Ag2WBr6 (R-3)

This crystal was derived from Ag2MoBr6 (R-3; itself a constructed crystal) by replacing Mo by W.

How was it computed?
Structure relaxed by r2SCAN+rVV10 in the program VASP. Relaxed separately: rev-vdW-DF2 (VASP).

Computing times, on virtual CPUs of a shared Intel Xeon server
Method | k-points | One run
r2SCAN+rVV10 (VASP) | 5×5×5 | 4.6 min on 6 CPUs
rev-vdW-DF2 (VASP) | 5×5×5 | 2.4 min on 8 CPUs
r2SCAN (VASP) | 5×5×5 | 7.3 min on 1 CPU
SCAN+rVV10 (VASP) | 5×5×5 | 5.8 min on 2 CPUs
HSE12 (VASP) | 3×3×3 | 9.2 min on 12 CPUs
One run is the wall time to compute the 9-atom cell from scratch, at fixed geometry with those k-points, plus any analysis of its bands, orbitals and charges, which differs between methods.

The formation energy's elemental references include the Br2 molecule. A review of the runs doubts the formation energy and band gap, as a missing or small moment may come from starting with too little spin, or none.

Where are the atoms?
The crystal is trigonal (R-3). Its primitive cell in POSCAR format:
Ag2WBr6
1.0
3.4534 -1.9938 5.8163
0 3.9876 5.8163
-3.4534 -1.9938 5.8163
Br W Ag
6 1 2
Direct
0.2305 0.6354 0.8851
0.7695 0.3646 0.1149
0.6354 0.8851 0.2305
0.3646 0.1149 0.7695
0.8851 0.2305 0.6354
0.1149 0.7695 0.3646
0 0 0
0.6965 0.6965 0.6965
0.3035 0.3035 0.3035

Ag has 6 Br at 2.75 to 3.01 Å; W has 6 Br at 2.52 Å.

What does the calculation predict?
Property | r2SCAN+rVV10 | rev-vdW-DF2
Formation energy (eV/atom) | −0.605 | −0.549
Volume per atom (Å³) | 26.70 | 26.97

It has no band gap in r2SCAN+rVV10.